Relaxed crystal structures

HgV2O6 (C2/m), relaxed in PBEsol:
{"group": "C2/m", "cell": {"a": 10.217, "b": 3.623, "c": 6.919, "beta": 98.6}, "sites": [["Hg", "2a", 0, 0, 0], ["V", "4i", 0.2184, 0, 0.6686], ["O", "4i", 0.0659, 0, 0.7371], ["O", "4i", 0.2762, 0, 0.4089], ["O", "4i", 0.3311, 0, 0.8612]]}

VReO6 (P1), relaxed in r2SCAN:
{"group": "P1", "cell": {"a": 5.412, "b": 5.206, "c": 5.241, "alpha": 59.45, "beta": 56.97, "gamma": 56.99}, "sites": [["V", "1a", 0.055, 0.024, 0.99], ["Re", "1a", 0.5416, 0.5048, 0.5061], ["O", "1a", 0.7269, 0.1872, 0.322], ["O", "1a", 0.2332, 0.8392, 0.6609], ["O", "1a", 0.3228, 0.7736, 0.1549], ["O", "1a", 0.6561, 0.2663, 0.8282], ["O", "1a", 0.1642, 0.3376, 0.7482], ["O", "1a", 0.8313, 0.6657, 0.2472]]}

VTcO6 (P1), relaxed in r2SCAN:
{"group": "P1", "cell": {"a": 5.455, "b": 5.192, "c": 5.257, "alpha": 59.91, "beta": 56.49, "gamma": 56.56}, "sites": [["V", "1a", 0.055, 0.024, 0.99], ["Tc", "1a", 0.5435, 0.5003, 0.5119], ["O", "1a", 0.7136, 0.1878, 0.3274], ["O", "1a", 0.2237, 0.838, 0.6603], ["O", "1a", 0.3235, 0.7802, 0.1454], ["O", "1a", 0.6424, 0.267, 0.8347], ["O", "1a", 0.1505, 0.341, 0.7514], ["O", "1a", 0.8316, 0.6544, 0.2571]]}

VReO6 (P1), relaxed in r2SCAN:
{"group": "P1", "cell": {"a": 5.095, "b": 5.121, "c": 3.988, "alpha": 89.4, "beta": 89.19, "gamma": 88.56}, "sites": [["V", "1a", 0.06, 0.005, 0.028], ["Re", "1a", 0.5436, 0.5119, 0.0252], ["O", "1a", 0.3252, 0.1978, -0.0441], ["O", "1a", 0.8145, 0.2889, -0.0537], ["O", "1a", 0.7234, 0.7937, -0.0448], ["O", "1a", 0.2273, 0.6844, -0.054], ["O", "1a", 1.0347, -0.0058, 0.4272], ["O", "1a", 0.5326, 0.4997, 0.4543]]}

VReO6 (Pm), relaxed in r2SCAN:
{"group": "Pm", "cell": {"a": 5.366, "b": 3.643, "c": 5.312, "beta": 85.95}, "sites": [["V", "1a", 0.06, 0, 0.005], ["Re", "1a", 0.5311, 0, 0.5105], ["O", "1a", 0.2939, 0, 0.183], ["O", "1a", 0.7845, 0, 0.2772], ["O", "1a", 0.6948, 0, 0.7718], ["O", "1a", 0.2166, 0, 0.6883], ["O", "1b", 1.0013, 0.5, -0.0119], ["O", "1b", 0.4908, 0.5, 0.473]]}

VReO6 (C2), relaxed in r2SCAN:
{"group": "C2", "cell": {"a": 8.776, "b": 5.488, "c": 5.241, "beta": 126.39}, "sites": [["V", "2a", 0, 0, 0], ["Re", "2b", 0, 0.4851, 0.5], ["O", "4c", 0.2522, 0.9212, 0.3299], ["O", "4c", 0.9605, 0.184, 0.204], ["O", "4c", 0.0457, 0.6831, 0.7912]]}
